Relaxed point defects in ScAlB2O6 (C2/c)

Each is one defect in a periodic cell, named by the atoms that it adds and removes. Nearby atoms may have rearranged, and its site needn't be the most stable one. Unless it was free, the lattice is the bulk crystal's, which may come from another functional.

One O vacancy (Al14B28O83Sc14), relaxed in r2SCAN:
139
Lattice="1.5748 3.9819 9.2418 -10.2035 0 4.5262 17.5854 -7.9638 0.1515" pbc="T T T"
B 6.607 -3.243 1.126
Sc 3.941 -1.326 1.177
Al -0.346 -0.776 1.155
B 14.661 -7.228 1.369
O 11.524 -5.991 1.65
O 16.061 -7.247 1.793
O 6.807 -4.216 2.328
O 2.402 -0.227 2.323
O -3.824 0.231 2.315
O 9.367 -3.753 2.433
O 4.522 -4.706 3.005
O 0.112 -0.723 2.974
O 9.071 -5.965 3.139
O 13.309 -4.698 3.076
O 4.635 -1.961 3.091
B 5.918 -4.722 3.429
B 1.499 -0.742 3.421
Al 3.344 -3.204 3.488
Sc -1.068 -2.597 3.459
Sc 7.728 -2.596 3.527
B -3.65 -0.73 3.52
Al -1.063 0.771 3.457
Sc 12.093 -6.587 3.567
B 9.562 -4.718 3.634
B 5.153 -0.737 3.586
O 6.441 -5.959 3.925
O 2.018 -1.98 3.897
O 15.218 -5.954 3.997
O 2.161 -4.702 3.981
O -2.255 -0.712 3.951
O 10.955 -4.695 4.057
O 6.103 -3.754 4.629
O -4.57 -0.226 4.614
O 1.697 0.225 4.603
O -0.131 -4.213 4.658
O 8.664 -4.219 4.733
O 4.263 -0.227 4.701
O 8.246 -7.271 5.335
O 3.813 -3.263 5.302
O -0.59 0.72 5.269
O 3.949 -5.991 5.399
O 12.607 -3.259 5.379
O -0.459 -2.009 5.363
O 8.339 -2.012 5.436
O 12.733 -5.988 5.468
B 5.208 -3.248 5.729
B -7.959 0.691 5.651
B 0.805 0.734 5.699
Sc 7.034 -5.373 5.831
Al 2.635 -4.754 5.793
Sc 2.638 -1.39 5.797
Al -1.773 -0.772 5.757
Al 7.026 -0.773 5.83
B -4.355 0.737 5.82
Sc 15.817 -5.371 5.906
Al 11.433 -4.754 5.865
B 0.057 -3.246 5.858
B 8.85 -3.249 5.93
B 4.455 0.737 5.899
O -3.076 -2.012 6.15
O 10.146 -6.02 6.238
O 5.718 -2.01 6.225
O -2.954 0.714 6.241
O 1.322 1.973 6.19
O 1.453 -3.262 6.284
O 10.246 -3.27 6.357
O 5.396 -4.214 6.928
O 0.995 -0.23 6.897
O -5.242 0.248 6.928
O 14.19 -4.212 7.003
O 7.957 -3.754 7.032
O 3.559 0.238 7.003
O -1.294 -0.72 7.567
O 7.502 -0.722 7.641
O 7.64 -5.961 7.736
O 11.901 -4.701 7.678
O 3.241 -1.972 7.701
O -1.159 2.007 7.662
O 12.031 -1.975 7.776
B 4.499 -4.719 8.027
B 0.102 -0.738 7.994
Sc -6.854 1.391 8.021
B 13.297 -4.718 8.102
Al 1.93 -3.211 8.093
Sc 6.323 -2.596 8.134
B 8.897 -0.738 8.069
Al -2.474 0.767 8.052
Al 6.335 0.77 8.141
Sc 1.922 1.385 8.099
B 8.146 -4.721 8.232
Al 10.719 -3.211 8.165
B 3.749 -0.735 8.2
B 16.944 -4.72 8.307
O -3.778 2.01 8.449
O 0.616 -1.974 8.488
O -3.653 -0.719 8.545
O 5.014 2.033 8.519
O 9.41 -1.975 8.564
O 5.144 -0.713 8.623
O 0.756 3.259 8.584
O 9.543 -4.705 8.654
O 4.691 -3.75 9.229
O 0.291 0.229 9.195
O 7.256 -4.216 9.334
O 13.486 -3.75 9.301
O 2.852 -0.236 9.299
O 9.084 0.229 9.267
O 16.05 -4.213 9.409
O -1.997 0.717 9.866
O 6.793 0.716 9.941
O -6.26 1.978 9.932
O 11.195 -3.264 9.974
O 6.932 -2.012 10.04
O 2.536 1.967 10.007
B 3.799 -3.243 10.329
B -0.601 0.734 10.294
B 12.591 -3.236 10.383
Sc 1.221 -1.39 10.395
Al 5.625 -0.763 10.434
Sc -3.154 2.59 10.35
Al 10.008 -4.752 10.465
B 7.444 -3.247 10.537
Sc 10.014 -1.387 10.472
B 3.041 0.727 10.503
O 4.313 -2.008 10.825
O -0.09 1.972 10.79
O -4.354 0.723 10.854
O 4.433 0.715 10.924
O 8.842 -3.265 10.963
O -0.414 -0.233 11.494
O 12.781 -4.216 11.598
O 6.552 -3.753 11.636
O 2.146 0.228 11.6
O -7.082 3.27 12.131
O -2.573 2.011 12.265
B -5.686 3.208 12.48
Sc 4.919 -2.591 12.731
Al 9.334 -3.213 12.778
B 2.339 -0.736 12.798
